Relaxed point defects in LaCuOS (P4/nmm)

Each is one defect in a periodic cell, named by the atoms that it adds and removes. Nearby atoms may have rearranged, and its site needn't be the most stable one. Unless it was free, the lattice is the bulk crystal's, which may come from another functional.

La in place of one O atom (Cu16La17O15S16, charge +1, atomic moments summing to 1.2 μB), loosely relaxed in r2SCAN:
64
Lattice="-7.9585 -7.9585 0 7.9585 -7.9585 0 0 -7.9585 8.5369" pbc="T T T"
Cu -2.878 -12.948 0.013
Cu 2.978 -11.071 0.007
Cu -4.981 -10.816 0.006
Cu -3.047 -8.91 0.003
Cu 5.085 -8.944 0.012
S 1.071 -6.962 0.039
Cu -3.047 -5.023 0.003
S -0.926 -12.958 1.347
S 3.14 -9.115 1.348
S 7.034 -8.929 1.347
S 3.139 -4.812 1.348
S 2.948 -13.012 1.377
S -1.107 -9.048 1.363
S -5.01 -8.875 1.377
S -1.108 -4.879 1.362
La 0.921 -14.922 2.8
La 4.976 -10.964 2.882
La -2.98 -10.922 2.88
La -2.943 -6.964 2.92
La 1.013 -6.963 2.918
La -2.926 -14.922 2.992
La 1.014 -10.995 2.99
La -6.945 -10.892 2.99
O 4.956 -12.975 4.198
O -3.002 -12.922 4.194
O -4.955 -10.977 4.2
O 6.957 -10.977 4.19
O -1.001 -10.907 4.191
O 3.003 -10.907 4.2
O 1.004 -8.957 4.201
O 4.957 -8.962 4.195
O -3.001 -8.911 4.199
O -0.991 -6.963 4.191
O 3 -6.964 4.189
O 1.004 -4.97 4.202
O 1.068 -16.829 4.333
O 1.068 -13.015 4.334
O -0.949 -14.921 4.365
La -1.162 -17.088 5.516
La -4.996 -12.97 5.468
La 6.989 -12.963 5.454
La -1.164 -12.754 5.515
La -0.968 -8.92 5.455
La 2.961 -8.915 5.469
La 3.174 -17.167 5.604
La 3.178 -12.671 5.605
La 1.052 -14.921 5.995
S 0.987 -18.999 7.116
S -6.983 -14.923 7.097
S -3.07 -14.923 7.112
S 5.063 -14.923 7.089
S 0.986 -10.845 7.115
S -2.967 -18.872 7.2
S -2.969 -10.974 7.2
Cu 1.015 -20.931 8.465
Cu -0.974 -18.933 8.536
Cu 1.044 -17.217 8.485
Cu -5.025 -14.923 8.462
Cu -1.25 -14.926 8.472
Cu 3.354 -14.928 8.532
Cu 6.968 -14.923 8.501
Cu 1.04 -12.626 8.485
Cu -0.974 -10.912 8.535
Cu 1.016 -8.914 8.466

La in place of one O atom (Cu16La17O15S16, charge +3), loosely relaxed in r2SCAN:
64
Lattice="-7.9585 -7.9585 0 7.9585 -7.9585 0 0 -7.9585 8.5369" pbc="T T T"
Cu -2.908 -12.972 0.012
Cu 2.98 -11.061 0.022
Cu -0.95 -10.976 0.01
Cu -4.978 -10.825 0.022
Cu -3.054 -8.923 0.028
Cu 5.052 -8.918 0.012
Cu -3.053 -5.008 0.028
Cu -0.95 -2.954 0.01
Cu 1.046 -9.266 0.071
Cu -1.35 -6.965 0.14
Cu 1.047 -4.662 0.069
S -0.939 -12.957 1.324
S 3.096 -9.055 1.346
S 7.02 -8.93 1.325
S 3.095 -4.871 1.345
S 2.952 -12.996 1.388
S -1.078 -9.037 1.38
S -5.006 -8.889 1.387
S -1.078 -4.892 1.38
La 0.894 -14.922 2.544
La 0.999 -6.963 2.83
La -2.967 -10.939 2.894
La 4.991 -10.947 2.894
La -2.936 -14.922 2.986
La 1.021 -10.977 3.007
La -6.937 -10.91 3.007
La -2.977 -6.963 2.975
O -2.978 -12.934 4.229
O 4.961 -12.937 4.238
O -4.934 -10.983 4.242
O -0.994 -10.949 4.233
O 3.024 -10.902 4.242
O 6.964 -10.936 4.232
O 4.98 -8.951 4.229
O -2.997 -8.949 4.238
O 1.001 -8.947 4.174
O -0.989 -6.963 4.177
O 2.987 -6.963 4.155
O 1.001 -4.979 4.174
O -0.883 -14.922 4.341
O 1.088 -16.857 4.391
O 1.088 -12.987 4.391
La 1.196 -14.922 5.53
La -5.014 -13.003 5.466
La 7.015 -12.973 5.456
La -0.944 -8.912 5.457
La 2.944 -8.882 5.466
La -1.193 -17.085 5.565
La -1.193 -12.759 5.565
La 3.237 -17.232 5.656
La 3.236 -12.612 5.656
S 0.997 -18.957 7.113
S -3.039 -14.923 7.114
S 4.981 -14.923 7.076
S 0.997 -10.886 7.113
S -2.957 -18.869 7.235
S -6.983 -14.923 7.15
S -2.958 -10.977 7.235
S 0.943 -14.922 8.183
Cu 6.901 -14.922 8.449
Cu 1.036 -20.878 8.452
Cu -4.972 -14.92 8.46
Cu 3.24 -14.923 8.532
Cu 1.038 -8.967 8.453

La in place of one O atom (Cu16La17O15S16, charge +5), loosely relaxed in r2SCAN:
64
Lattice="-7.9585 -7.9585 0 7.9585 -7.9585 0 0 -7.9585 8.5369" pbc="T T T"
Cu -0.928 -10.825 0.026
Cu 4.883 -8.952 0.04
Cu -1.026 -6.964 0.039
Cu 4.881 -4.976 0.041
Cu -0.929 -3.103 0.027
Cu 3.048 -11.021 0.141
Cu -4.911 -10.865 0.142
Cu 0.977 -8.981 0.06
Cu -2.979 -8.884 0.068
Cu 2.956 -6.964 0.078
Cu -2.98 -5.043 0.068
Cu 0.975 -4.947 0.06
S -1.106 -12.844 1.206
S 6.853 -9.042 1.206
S 2.918 -13.03 1.428
S 2.95 -8.988 1.358
S -5.04 -8.855 1.428
S -0.998 -8.921 1.408
S -1 -5.008 1.409
S 2.949 -4.94 1.357
La 0.618 -14.921 1.854
La -2.819 -6.964 2.929
La -2.971 -14.924 2.972
La -2.982 -10.947 3.005
La 4.979 -10.941 3.006
La 1.014 -6.963 2.979
La -6.918 -10.996 3.076
La 1.039 -10.892 3.079
O -0.588 -14.921 4.077
O -2.914 -12.999 4.25
O 3.009 -6.963 4.211
O -2.914 -16.847 4.25
O -6.963 -12.963 4.317
O 4.789 -13.044 4.316
O -4.904 -11.067 4.337
O 6.949 -10.976 4.271
O -1.012 -10.91 4.268
O 3.056 -10.818 4.336
O 0.996 -8.922 4.316
O -3.171 -8.843 4.316
O -0.995 -6.964 4.272
O 1.156 -17.007 4.462
O 1.158 -12.838 4.465
La 1.75 -14.922 4.634
La -1.023 -16.962 5.53
La -4.947 -13.05 5.548
La 6.969 -12.954 5.539
La -1.023 -12.881 5.53
La -0.99 -8.932 5.537
La 3.012 -8.835 5.548
La 3.176 -17.401 5.893
La 3.178 -12.441 5.893
S 4.701 -14.924 7.037
S -2.939 -14.922 7.14
S 0.969 -18.877 7.167
S 0.968 -10.966 7.168
S -2.954 -18.772 7.28
S 0.958 -14.921 7.255
S -2.954 -11.073 7.28
S -7.099 -14.922 7.403
Cu 6.559 -14.921 8.258
Cu 1.127 -20.692 8.438
Cu 1.126 -9.152 8.439
Cu -4.769 -14.922 8.498

La in place of one O atom (Cu16La17O15S16, charge -1), loosely relaxed in r2SCAN:
64
Lattice="-7.9585 -7.9585 0 7.9585 -7.9585 0 0 -7.9585 8.5369" pbc="T T T"
Cu 3.021 -11.007 0.032
Cu -4.936 -10.878 0.032
Cu 1.05 -9.183 0.041
Cu -2.997 -8.944 0.021
Cu -2.999 -4.984 0.023
Cu 1.051 -4.729 0.054
Cu -1.428 -6.963 0.282
S -0.974 -12.94 1.281
S 3.076 -8.997 1.32
S 6.984 -8.944 1.283
S 3.081 -4.929 1.324
S 2.987 -12.96 1.356
S -4.97 -8.925 1.356
S -1.087 -9.058 1.453
S -1.089 -4.867 1.455
La 0.848 -14.922 2.577
La 0.972 -6.963 2.892
La -2.927 -14.923 3.011
La 0.999 -10.971 2.998
La 4.978 -10.959 2.993
La -6.958 -10.918 2.997
La -2.982 -10.928 2.995
La -3.073 -6.964 3.08
O 0.905 -16.901 4.076
O 0.91 -12.949 4.077
O 1.005 -8.928 4.214
O -0.999 -6.964 4.22
O 2.993 -6.964 4.172
O 1.004 -4.999 4.217
O -2.961 -16.907 4.253
O -0.948 -14.926 4.318
O -2.961 -12.94 4.254
O 4.963 -12.941 4.287
O -4.958 -10.968 4.278
O 6.954 -10.969 4.282
O -1.003 -10.918 4.28
O 3.001 -10.918 4.276
O -2.994 -8.945 4.287
La 1.618 -14.931 5.277
La -4.975 -12.974 5.487
La 6.986 -12.964 5.513
La -0.969 -8.925 5.509
La 2.984 -8.911 5.486
La -0.994 -16.983 5.566
La -0.991 -12.866 5.561
La 3.178 -17.154 5.826
La 3.175 -12.694 5.821
S 0.989 -18.954 7.145
S -6.918 -14.923 7.143
S -3.029 -14.923 7.114
S 5.065 -14.923 7.148
S 0.99 -10.889 7.145
S -2.929 -18.829 7.178
S -2.926 -11.02 7.178
S 0.698 -14.911 7.969
Cu 3.04 -14.919 8.325
Cu 6.991 -14.922 8.408
Cu -2.921 -20.883 8.513
Cu 1.061 -20.89 8.466
Cu -0.969 -18.877 8.527
Cu 5.037 -16.92 8.514
Cu -4.922 -14.922 8.492
Cu -0.97 -10.963 8.529
Cu 1.061 -8.955 8.468

La in place of one O atom (Cu16La17O15S16, charge -3), loosely relaxed in r2SCAN:
64
Lattice="-7.9585 -7.9585 0 7.9585 -7.9585 0 0 -7.9585 8.5369" pbc="T T T"
Cu 1.074 -12.894 0.007
Cu -1.011 -11.031 0.026
Cu 2.78 -10.908 0.01
Cu -6.889 -8.994 0.009
Cu 2.777 -3.016 0.016
Cu -1.012 -2.896 0.026
Cu -3.167 -9.017 0.085
Cu -4.861 -6.963 0.095
Cu -3.165 -4.91 0.083
Cu -0.419 -14.922 0.312
Cu -1.705 -6.964 0.384
S -1.236 -9.152 1.436
S -1.235 -4.774 1.437
S 2.915 -12.956 1.476
S -0.892 -12.909 1.454
S 7.07 -8.978 1.458
S -5.045 -8.929 1.476
S 3.02 -9.095 1.604
S 3.017 -4.831 1.606
La 0.868 -14.922 2.843
La 0.898 -6.964 2.784
La -2.958 -11.011 2.921
La 5.001 -10.874 2.92
La -2.947 -14.924 2.952
La -7.042 -10.96 2.968
La 0.918 -10.926 2.965
La -3.077 -6.964 3.053
O -4.997 -11.109 4.143
O 2.962 -10.778 4.143
O 2.939 -6.965 4.135
O 4.977 -12.871 4.207
O -2.98 -9.015 4.206
O 0.923 -8.905 4.18
O -1.039 -6.964 4.203
O 0.921 -5.023 4.182
O -1.021 -18.861 4.306
O -2.981 -16.862 4.291
O -2.981 -12.983 4.29
O -1.019 -10.985 4.303
O 0.961 -16.906 4.366
O -1.036 -14.923 4.353
O 0.96 -12.939 4.364
La 3.088 -17.258 5.466
La -5.048 -13.015 5.457
La 6.955 -12.965 5.496
La 3.085 -12.586 5.466
La -1.001 -8.923 5.492
La 2.911 -8.872 5.458
La -1.106 -16.959 5.609
La -1.107 -12.886 5.607
La 1.643 -14.922 5.729
S 0.921 -19.025 7.133
S -3.104 -14.921 7.089
S 0.92 -10.821 7.133
S -3.01 -18.82 7.176
S -6.747 -14.923 7.161
Cu 3.804 -14.918 7.195
S -3.01 -11.022 7.175
S 5.892 -14.932 7.433
Cu 4.511 -16.992 8.234
Cu 2.103 -16.341 8.235
S 0.369 -14.921 8.209
Cu 2.101 -13.5 8.236
Cu 4.507 -12.847 8.235

La in place of one O atom (Cu16La17O15S16, charge +2, atomic moments summing to 0.7 μB), loosely relaxed in r2SCAN:
64
Lattice="-7.9585 -7.9585 0 7.9585 -7.9585 0 0 -7.9585 8.5369" pbc="T T T"
Cu -2.89 -12.954 0.009
Cu 2.981 -11.065 0.009
Cu -4.977 -10.821 0.01
Cu -3.048 -8.921 0.007
Cu 5.071 -8.934 0.008
Cu 3.31 -6.964 0.049
Cu -3.048 -5.009 0.007
Cu 1.032 -9.278 0.056
Cu -1.314 -6.965 0.061
Cu 1.037 -4.65 0.053
S -0.926 -12.958 1.33
S 7.034 -8.928 1.329
S 2.956 -13.004 1.38
S 3.115 -9.083 1.35
S -1.095 -9.044 1.378
S -5.001 -8.882 1.38
S -1.094 -4.883 1.375
S 3.116 -4.843 1.353
La 0.914 -14.922 2.663
La 4.983 -10.955 2.887
La -2.975 -10.93 2.889
La -2.955 -6.964 2.944
La 1.01 -6.963 2.871
La -2.925 -14.922 2.99
La 1.017 -10.991 3
La -6.941 -10.895 2.999
O 4.957 -12.959 4.216
O -2.986 -12.925 4.21
O -4.944 -10.98 4.218
O 6.96 -10.963 4.207
O -0.999 -10.924 4.212
O 3.013 -10.905 4.214
O 1.002 -8.951 4.188
O 4.97 -8.959 4.207
O -3.002 -8.927 4.22
O -0.987 -6.964 4.184
O 2.997 -6.963 4.173
O 1.003 -4.975 4.189
O 1.079 -16.842 4.346
O 1.074 -13.003 4.349
O -0.918 -14.921 4.353
La -1.168 -17.088 5.532
La -5.004 -12.983 5.463
La 7 -12.97 5.453
La -1.167 -12.758 5.531
La -0.958 -8.915 5.455
La 2.956 -8.903 5.46
La 3.188 -17.187 5.617
La 3.189 -12.658 5.616
La 1.096 -14.924 5.758
S 0.991 -18.958 7.115
S -6.973 -14.923 7.129
S -3.038 -14.923 7.107
S 5.002 -14.923 7.09
S 0.991 -10.886 7.115
S -2.966 -18.873 7.212
S -2.966 -10.972 7.211
S 1.005 -14.921 8.4
Cu 1.033 -20.893 8.458
Cu -0.974 -18.933 8.534
Cu -4.982 -14.921 8.458
Cu 6.935 -14.921 8.462
Cu -0.973 -10.912 8.533
Cu 1.035 -8.952 8.458

La in place of one O atom (Cu16La17O15S16, charge +4, atomic moments summing to 0.4 μB), loosely relaxed in r2SCAN:
64
Lattice="-7.9585 -7.9585 0 7.9585 -7.9585 0 0 -7.9585 8.5369" pbc="T T T"
Cu -2.915 -12.977 0.013
Cu 2.975 -11.061 0.025
Cu -0.937 -10.976 0.017
Cu -4.983 -10.825 0.025
Cu -3.054 -8.904 0.031
Cu 5.045 -8.913 0.014
Cu 3.241 -6.965 0.022
Cu -3.053 -5.025 0.03
Cu -0.936 -2.953 0.017
Cu 1.041 -9.261 0.078
Cu -1.325 -6.964 0.072
Cu 1.042 -4.668 0.076
S -0.958 -12.965 1.326
S 7.001 -8.922 1.326
S 2.937 -13.009 1.375
S 3.091 -9.052 1.351
S -1.081 -9.035 1.379
S -5.021 -8.877 1.376
S -1.081 -4.893 1.378
S 3.091 -4.875 1.351
La 0.88 -14.922 2.464
La 1.012 -6.963 2.824
La -2.967 -10.943 2.894
La 4.989 -10.942 2.893
La -2.927 -6.963 2.944
La -2.946 -14.922 3
La 1.028 -10.97 3.01
La -6.931 -10.915 3.01
O 4.937 -12.959 4.24
O -2.971 -12.935 4.24
O -0.992 -10.949 4.236
O 6.965 -10.936 4.234
O -3.02 -8.926 4.24
O 1.003 -8.946 4.176
O 4.988 -8.95 4.24
O -0.984 -6.963 4.162
O 2.988 -6.963 4.158
O 1.003 -4.979 4.177
O -4.929 -10.992 4.254
O 3.029 -10.893 4.255
O 1.148 -16.821 4.369
O -0.858 -14.922 4.39
O 1.148 -13.023 4.368
La 1.173 -14.921 5.537
La -5.017 -13.014 5.478
La 7.018 -12.978 5.452
La -0.939 -8.907 5.453
La 2.941 -8.872 5.478
La -1.199 -17.101 5.575
La -1.199 -12.743 5.575
La 3.253 -17.275 5.677
La 3.252 -12.568 5.678
S 0.999 -18.947 7.114
S -3.043 -14.923 7.107
S 4.948 -14.923 7.065
S 0.999 -10.898 7.113
S -7.006 -14.923 7.161
S -2.951 -18.864 7.263
S -2.95 -10.981 7.262
S 0.942 -14.922 8.174
Cu 1.011 -20.858 8.443
Cu -4.977 -14.921 8.433
Cu 6.878 -14.923 8.429
Cu 1.012 -8.987 8.444

La in place of one O atom (Cu16La17O15S16, charge -2, atomic moments summing to 0.6 μB), loosely relaxed in r2SCAN:
64
Lattice="-7.9585 -7.9585 0 7.9585 -7.9585 0 0 -7.9585 8.5369" pbc="T T T"
Cu -1.031 -11.014 0.024
Cu 2.837 -10.986 0.019
Cu -1.024 -2.912 0.041
Cu -3.172 -8.985 0.056
Cu -4.921 -6.961 0.059
Cu -3.163 -4.927 0.056
Cu 2.784 -2.868 0.064
Cu -0.536 -14.925 0.22
Cu -1.689 -6.962 0.322
S -0.915 -12.947 1.412
S -1.253 -9.137 1.442
S 2.911 -12.968 1.461
S 7.092 -8.964 1.459
S -5.048 -8.905 1.475
S -1.253 -4.799 1.456
S 3.072 -9.091 1.585
S 3.013 -4.818 1.619
La 0.877 -14.919 2.796
La 0.947 -6.963 2.777
La -2.956 -11.005 2.92
La 0.953 -10.945 2.932
La 5.017 -10.89 2.928
La -2.938 -14.927 2.978
La -7.013 -10.951 2.981
La -3.03 -6.968 3.037
O 2.988 -10.796 4.142
O 2.965 -6.967 4.148
O 4.992 -12.908 4.237
O -4.972 -11.09 4.175
O -2.96 -8.996 4.222
O 0.964 -8.929 4.154
O -1.001 -6.972 4.175
O 0.944 -5.017 4.197
O -1 -18.875 4.317
O -2.955 -16.866 4.295
O -2.961 -12.986 4.289
O 1.004 -12.961 4.319
O -0.992 -11.003 4.269
O 1.007 -16.889 4.351
O -0.955 -14.925 4.416
La 3.125 -17.243 5.489
La -5.032 -13.011 5.476
La 6.98 -12.987 5.508
La 3.103 -12.59 5.469
La -0.953 -8.957 5.464
La 2.929 -8.884 5.462
La -1.097 -16.993 5.625
La -1.099 -12.863 5.61
La 1.577 -14.936 5.741
S -6.792 -14.934 7.119
S -3.127 -14.918 7.089
S 0.934 -18.994 7.176
S -2.999 -18.81 7.161
S -2.99 -11.019 7.171
S 0.933 -10.883 7.177
S 5.758 -15.075 7.318
Cu 3.651 -14.839 7.469
Cu 4.499 -16.988 8.246
Cu 2.009 -16.494 8.207
Cu 1.955 -13.283 8.208
S 0.407 -14.915 8.252
Cu 4.423 -12.724 8.312
Cu 1.051 -20.894 8.504
Cu -6.927 -16.912 8.502

La in place of one S atom (Cu16La17O16S15, charge +1, atomic moments summing to 1.3 μB), loosely relaxed in r2SCAN:
64
Lattice="-7.9585 -7.9585 0 7.9585 -7.9585 0 0 -7.9585 8.5369" pbc="T T T"
Cu 2.916 -10.966 0.012
Cu -0.939 -10.948 0.021
Cu -2.989 -8.895 0.048
Cu 4.996 -8.904 0.044
Cu 1.01 -8.69 0.044
Cu -2.998 -5.047 0.045
Cu 4.995 -5.047 0.04
Cu -0.938 -2.951 0.019
Cu 2.917 -2.951 0.015
S 3.015 -4.923 1.347
S -0.948 -12.953 1.377
S 2.943 -12.96 1.375
S -1.002 -8.968 1.36
S 3.019 -8.993 1.369
S -4.991 -8.912 1.386
S 6.992 -8.91 1.386
S -1.021 -4.925 1.358
La 1.005 -14.917 2.898
La -2.957 -10.968 2.885
La 4.947 -10.962 2.886
La 1.002 -6.946 2.911
La -2.941 -14.922 3.025
La 0.998 -10.982 3.03
La -6.959 -10.917 2.988
La -3.011 -6.957 3.018
O -2.998 -12.925 4.224
O 4.988 -12.924 4.221
O -4.93 -10.984 4.208
O 6.925 -10.989 4.199
O -0.992 -10.913 4.227
O 2.983 -10.918 4.234
O -2.93 -8.983 4.204
O 4.923 -8.983 4.214
O 0.999 -8.94 4.222
O -0.993 -6.959 4.228
O 2.987 -6.958 4.224
O 1 -4.966 4.235
O 1.001 -16.918 4.319
O 2.948 -14.941 4.445
O -0.963 -14.945 4.468
O 0.997 -13.01 4.484
La -1.226 -17.137 5.529
La 3.22 -17.12 5.529
La -4.995 -12.969 5.497
La 6.989 -12.97 5.494
La -0.941 -8.919 5.503
La 2.935 -8.915 5.506
La -1.155 -12.751 5.59
La 3.144 -12.757 5.596
La 0.999 -15.152 6.035
S 0.987 -18.816 7.181
S -6.969 -14.882 7.178
S -2.984 -14.93 7.2
S 4.958 -14.932 7.202
S 0.99 -10.872 7.19
S -2.986 -18.906 7.277
S -2.989 -10.949 7.272
Cu 0.996 -13.115 8.413
Cu 0.994 -20.836 8.494
Cu -6.96 -16.885 8.525
Cu -4.965 -14.925 8.517
Cu -0.778 -14.864 8.513
Cu 2.778 -14.879 8.492
Cu 6.953 -14.921 8.508

La in place of one S atom (Cu16La17O16S15, charge +3), relaxed in r2SCAN:
64
Lattice="-7.9585 -7.9585 0 7.9585 -7.9585 0 0 -7.9585 8.5369" pbc="T T T"
Cu 2.914 -10.985 0.037
Cu -5.045 -10.898 0.037
Cu -4.907 -6.964 -0.001
Cu -0.947 -2.931 0.05
Cu -2.939 -13.005 0.057
Cu -0.945 -10.992 0.051
Cu -3 -8.884 0.069
Cu 5.024 -8.882 0.052
Cu -3 -5.044 0.071
S -0.983 -8.959 1.339
S 2.999 -8.962 1.326
S -0.983 -4.965 1.337
S 2.998 -4.961 1.328
S -0.945 -12.98 1.417
S 2.953 -12.97 1.407
S -5.006 -8.915 1.407
S 7.013 -8.905 1.418
La 1.027 -14.92 2.711
La -2.984 -10.944 2.893
La 4.972 -10.939 2.895
La 1.007 -6.962 2.941
La 0.999 -10.965 3.044
La -6.96 -10.919 3.047
La -2.999 -6.962 3.047
La -2.954 -14.922 3.054
O -3.011 -12.905 4.249
O 5.005 -12.904 4.24
O -4.946 -10.967 4.249
O 6.94 -10.974 4.242
O -1.017 -10.91 4.243
O 3.01 -10.915 4.248
O -2.952 -8.979 4.242
O -6.958 -12.928 4.26
O 1.001 -8.955 4.258
O 4.947 -8.979 4.251
O -0.992 -6.962 4.254
O 2.99 -6.962 4.258
O 0.997 -16.857 4.512
O -0.947 -14.921 4.526
O 2.922 -14.92 4.481
O 0.997 -12.986 4.507
La -5.016 -12.976 5.535
La 7.009 -12.98 5.529
La -0.947 -8.902 5.529
La 2.942 -8.908 5.535
La -1.238 -17.166 5.61
La 3.227 -17.138 5.603
La -1.237 -12.678 5.608
La 3.226 -12.702 5.602
La 0.971 -14.921 5.809
S 0.985 -18.855 7.219
S -6.962 -14.922 7.237
S -2.935 -14.922 7.214
S 4.924 -14.922 7.205
S 0.984 -10.987 7.219
S -2.988 -18.905 7.326
S -2.988 -10.941 7.324
Cu 0.995 -20.844 8.511
Cu 0.998 -16.685 8.485
Cu -0.768 -14.922 8.505
Cu 2.75 -14.921 8.487
Cu 6.91 -14.921 8.505
Cu 0.998 -13.159 8.487
Cu 0.995 -8.998 8.513

La in place of one S atom (Cu16La17O16S15, charge +5), loosely relaxed in r2SCAN:
64
Lattice="-7.9585 -7.9585 0 7.9585 -7.9585 0 0 -7.9585 8.5369" pbc="T T T"
Cu -2.824 -12.987 0.039
Cu -0.943 -11.104 0.028
Cu 2.932 -11.112 0.014
Cu -5.027 -10.771 0.012
Cu 5.133 -8.898 0.041
Cu -0.942 -2.82 0.025
Cu 0.999 -9.343 0.143
Cu -3.126 -8.903 0.051
Cu -1.38 -6.962 0.139
Cu 3.371 -6.962 0.135
Cu -3.128 -5.024 0.05
Cu 1 -4.581 0.145
S -0.955 -8.92 1.199
S 2.959 -8.923 1.2
S -0.955 -5.003 1.199
S 2.961 -5 1.2
S 2.927 -12.995 1.448
S -5.032 -8.89 1.447
S -0.925 -13 1.454
S 7.033 -8.885 1.453
La 1.023 -14.926 2.859
La -2.982 -10.94 2.864
La 4.973 -10.94 2.863
La 1.004 -6.962 2.864
La -2.923 -14.924 3.082
La 0.998 -11.003 3.072
La -6.959 -10.876 3.075
La -3.042 -6.964 3.069
O -3.006 -12.902 4.209
O 5.004 -12.901 4.205
O -4.941 -10.965 4.209
O 6.936 -10.968 4.203
O -1.021 -10.917 4.205
O 3.016 -10.92 4.211
O -2.952 -8.983 4.206
O 0.999 -8.955 4.178
O 4.953 -8.984 4.212
O -0.996 -6.961 4.176
O 2.987 -6.961 4.181
O 0.999 -4.968 4.179
O 2.883 -14.921 4.635
O 0.995 -16.805 4.676
O -0.888 -14.923 4.7
O 0.995 -13.038 4.668
La -5.037 -12.993 5.479
La 7.028 -12.997 5.476
La -0.93 -8.885 5.473
La 2.92 -8.889 5.477
La -1.268 -17.193 5.613
La 3.259 -17.171 5.6
La -1.268 -12.652 5.611
La 3.257 -12.674 5.602
La 0.978 -14.92 6.056
S 0.992 -18.968 7.124
S -3.051 -14.922 7.122
S 5.035 -14.922 7.118
S 0.992 -10.876 7.123
S -6.966 -14.92 7.184
S -2.985 -18.905 7.337
S -2.985 -10.939 7.338
Cu 0.995 -20.904 8.526
Cu -6.964 -16.897 8.525
Cu -4.976 -14.922 8.523
Cu 6.971 -14.922 8.508

La in place of one S atom (Cu16La17O16S15, charge -1), loosely relaxed in r2SCAN:
64
Lattice="-7.9585 -7.9585 0 7.9585 -7.9585 0 0 -7.9585 8.5369" pbc="T T T"
Cu 0.994 -12.897 0.011
Cu -0.875 -10.909 0.001
Cu -2.918 -8.887 0.05
Cu -5.014 -6.967 0.001
Cu 5 -5.045 0.027
Cu -0.931 -3.027 0.035
Cu 2.909 -3.039 0.037
Cu -6.959 -8.875 0.05
Cu 4.94 -8.912 0.092
Cu 1.061 -8.512 0.106
Cu -2.985 -5.052 0.056
S -0.939 -12.975 1.404
S 2.943 -12.984 1.401
S 3.019 -9.109 1.436
S -4.973 -8.937 1.39
S 6.984 -8.925 1.39
S -1.07 -4.943 1.419
S 3.102 -4.923 1.439
S -1.032 -9.074 1.452
La -2.955 -10.968 2.917
La 4.956 -10.968 2.92
La 1 -6.945 2.869
La -2.953 -14.924 3.014
La 1.005 -14.92 2.951
La 0.998 -10.969 3.025
La -6.955 -10.917 3.007
La -2.999 -6.969 3.018
O -3 -12.94 4.24
O 4.994 -12.938 4.236
O 6.925 -10.978 4.248
O -2.927 -8.977 4.243
O 4.92 -8.98 4.24
O 0.998 -8.931 4.218
O -0.979 -6.965 4.217
O 2.977 -6.965 4.203
O 0.997 -4.981 4.211
O 1.006 -16.931 4.264
O -4.926 -10.971 4.262
O -0.984 -10.914 4.262
O 2.976 -10.919 4.264
O 2.978 -14.946 4.442
O -0.99 -14.949 4.457
O 0.999 -13.005 4.455
La -5.001 -12.977 5.5
La 6.995 -12.973 5.504
La -0.93 -8.913 5.52
La 2.928 -8.909 5.513
La -1.239 -17.088 5.572
La 3.24 -17.08 5.582
La -1.132 -12.784 5.581
La 3.116 -12.785 5.591
La 1.005 -15.28 6.086
S 0.986 -18.958 7.11
S 5.066 -14.958 7.223
S -6.958 -14.886 7.152
S -3.104 -14.941 7.2
S 0.997 -10.784 7.205
S -2.978 -18.924 7.279
S -2.994 -10.974 7.284
Cu 0.877 -13.033 8.059
Cu -0.855 -14.773 8.215
Cu 2.788 -14.567 8.224
Cu -0.941 -22.866 8.508
Cu 2.856 -18.899 8.529

La in place of one S atom (Cu16La17O16S15, charge -3), loosely relaxed in r2SCAN:
64
Lattice="-7.9585 -7.9585 0 7.9585 -7.9585 0 0 -7.9585 8.5369" pbc="T T T"
Cu 2.913 -10.923 0.039
Cu -6.963 -8.877 0.049
Cu 4.902 -8.876 0.029
Cu -2.911 -8.827 0.023
Cu -0.665 -6.965 0.037
Cu -2.917 -5.095 0.026
Cu 4.9 -5.054 0.034
Cu 2.911 -2.991 0.046
Cu -0.966 -14.92 0.067
Cu 0.993 -13.01 0.051
Cu -0.945 -10.9 0.07
Cu -5.07 -6.96 0.061
Cu -0.938 -3.014 0.069
S -0.983 -12.944 1.407
S 2.964 -12.94 1.406
S -4.994 -8.934 1.408
S 6.977 -8.933 1.408
S 3.056 -9.065 1.48
S -1.117 -9.029 1.494
S -1.118 -4.89 1.487
S 3.054 -4.853 1.483
La 1.019 -14.916 2.938
La 1.014 -6.96 2.875
La -2.939 -14.919 3.049
La -2.988 -10.951 3.007
La 0.993 -10.973 3.04
La -6.967 -10.909 3.038
La 4.968 -10.932 3.008
La -2.97 -6.959 2.994
O 3.019 -14.918 4.225
O 0.993 -8.939 4.222
O -0.962 -6.962 4.226
O 2.964 -6.961 4.218
O 0.992 -4.982 4.222
O -1.003 -18.908 4.302
O -3.007 -16.918 4.321
O 1.008 -16.886 4.336
O -0.97 -14.92 4.252
O 1.011 -12.951 4.342
O -3.004 -12.921 4.324
O 5.008 -12.927 4.294
O -4.981 -10.949 4.289
O -1 -10.933 4.307
O 2.977 -10.934 4.292
O -2.947 -8.953 4.29
La -5.013 -12.96 5.538
La 6.999 -12.966 5.539
La -0.959 -8.916 5.54
La 2.945 -8.922 5.538
La 3.079 -16.951 5.566
La 3.079 -12.89 5.576
La -1.097 -17.048 5.681
La -1.095 -12.796 5.686
La 0.728 -14.923 6.216
S -6.995 -14.921 7.14
S 0.969 -19.087 7.215
S -3.241 -14.919 7.181
S 5.148 -14.92 7.192
S 0.974 -10.763 7.216
S -3.009 -18.907 7.281
S -3.005 -10.93 7.278
Cu 2.881 -14.967 8.041
Cu 1.206 -16.829 8.237
Cu 1.263 -13.065 8.257
